Relaxed crystal structures

K3SbO4 (P2/c), relaxed in HSE06:
{"group": "P2/c", "cell": {"a": 6.557, "b": 7.395, "c": 5.675, "beta": 108.33}, "sites": [["K", "2e", 0, 0.1079, 0.25], ["K", "2e", 0, 0.6253, 0.25], ["K", "2f", 0.5, 0.3896, 0.25], ["Sb", "2f", 0.5, 0.8875, 0.25], ["O", "4g", 0.2931, 0.2933, 0.572], ["O", "4g", 0.3336, 0.0862, 0.0069]]}

Li3TaO4 (P2/c), relaxed in HSE06:
{"group": "P2/c", "cell": {"a": 5.111, "b": 6.039, "c": 5.105, "beta": 108.6}, "sites": [["Li", "2e", 0, 0.1315, 0.25], ["Li", "2e", 0, 0.5782, 0.25], ["Li", "2f", 0.5, 0.3758, 0.25], ["Ta", "2f", 0.5, 0.8451, 0.25], ["O", "4g", 0.257, 0.3623, 0.5206], ["O", "4g", 0.2776, 0.1068, 0.0001]]}

Tl3TaO4 (P63), relaxed in HSE06:
{"group": "P6_3", "cell": {"a": 9.658, "c": 5.508}, "sites": [["Tl", "6c", 0.3952, 0.3011, 0.25], ["Ta", "2b", "1/3", "2/3", 0.2397], ["O", "2b", "1/3", "2/3", 0.5782], ["O", "6c", 0.4495, 0.5754, 0.1261]]}

Tl3TaO4 (Imm2), relaxed in HSE06:
{"group": "Imm2", "cell": {"a": 6.221, "b": 8.521, "c": 6.851}, "sites": [["Tl", "4d", 0, 0.2671, 0.5], ["Tl", "2b", 0, 0.5, 0.9336], ["Ta", "2a", 0, 0, -0.007], ["O", "4c", 0.2532, 0, 0.1391], ["O", "4d", 0, 0.1774, 0.8403]]}

La3AuO4 (P4/mmm), relaxed in HSE06:
{"group": "P4/mmm", "cell": {"a": 4.102, "c": 9.625}, "sites": [["La", "1a", 0, 0, 0], ["La", "2h", 0.5, 0.5, 0.2595], ["O", "4i", 0, 0.5, 0.1538], ["Au", "1b", 0, 0, 0.5]]}

Tl3NbO4 (Imm2), relaxed in HSE06:
{"group": "Imm2", "cell": {"a": 6.205, "b": 8.521, "c": 6.832}, "sites": [["Tl", "4d", 0, 0.2678, 0.5], ["Tl", "2b", 0, 0.5, 0.9348], ["Nb", "2a", 0, 0, 0.994], ["O", "4c", 0.2533, 0, 0.1399], ["O", "4d", 0, 0.1767, 0.8422]]}

Pb3BeO4 (P63), relaxed in HSE06:
{"group": "P6_3", "cell": {"a": 8.352, "c": 4.841}, "sites": [["Pb", "6c", 0.3942, 0.3063, 0.25], ["Be", "2b", "1/3", "2/3", 0.2573], ["O", "2b", "1/3", "2/3", 0.6049], ["O", "6c", 0.4754, 0.5956, 0.1592]]}

Tl3TaO4 (Pmn21), relaxed in HSE06:
{"group": "Pmn2_1", "cell": {"a": 8.192, "b": 8.141, "c": 5.983}, "sites": [["Tl", "4b", 0.2618, 0.316, 0.986], ["Tl", "2a", 0.5, 0.8608, 0.9549], ["Ta", "2a", 0, 0.9067, -0.0197], ["O", "4b", 0.1823, 0.8359, 0.8286], ["O", "2a", 0, 0.1353, 0.9969], ["O", "2a", 0, 0.8387, 0.279]]}

Tl3TaO4 (P21), relaxed in HSE06:
{"group": "P2_1", "cell": {"a": 8.015, "b": 5.966, "c": 8.176, "beta": 105}, "sites": [["Tl", "2a", 0.8348, 0.9855, 0.0914], ["Tl", "2a", 0.8346, 0.986, 0.5768], ["Tl", "2a", 0.36, 0.9574, 0.2143], ["Ta", "2a", 0.3946, 0.9811, 0.7246], ["O", "2a", 0.3207, 0.8272, 0.888], ["O", "2a", 0.3204, 0.8322, 0.5215], ["O", "2a", 0.6349, 0.9997, 0.7855], ["O", "2a", 0.3216, 0.2798, 0.708]]}

Pb3BeO4 (P21), relaxed in HSE06:
{"group": "P2_1", "cell": {"a": 7.598, "b": 5.29, "c": 7.338, "beta": 104.21}, "sites": [["Pb", "2a", 0.805, 0.987, 0.0886], ["Pb", "2a", 0.8062, 0.986, 0.5667], ["Pb", "2a", 0.3876, 0.9589, 0.2225], ["Be", "2a", 0.4045, 0.9661, 0.7262], ["O", "2a", 0.3522, 0.8139, 0.8948], ["O", "2a", 0.3525, 0.8132, 0.531], ["O", "2a", 0.6417, 0.0056, 0.7866], ["O", "2a", 0.3382, 0.2777, 0.7096]]}

Ag3SbO4 (P2/c), relaxed in HSE06:
{"group": "P2/c", "cell": {"a": 5.908, "b": 7.215, "c": 5.386, "beta": 101.39}, "sites": [["Ag", "2e", 0, 0.1953, 0.25], ["Ag", "2e", 0, 0.6441, 0.25], ["Ag", "2f", 0.5, 0.4054, 0.25], ["Sb", "2f", 0.5, 0.8886, 0.25], ["O", "4g", 0.2933, 0.3061, 0.58], ["O", "4g", 0.3171, 0.0842, 0.0268]]}

Pb3BeO4 (P-3), relaxed in HSE06:
{"group": "P-3", "cell": {"a": 8.433, "c": 4.646}, "sites": [["Pb", "6g", 0.607, 0.6889, 0.271], ["Be", "2d", "1/3", "2/3", 0.8158], ["O", "2d", "1/3", "2/3", 0.1767], ["O", "6g", 0.4856, 0.6069, 0.7299]]}
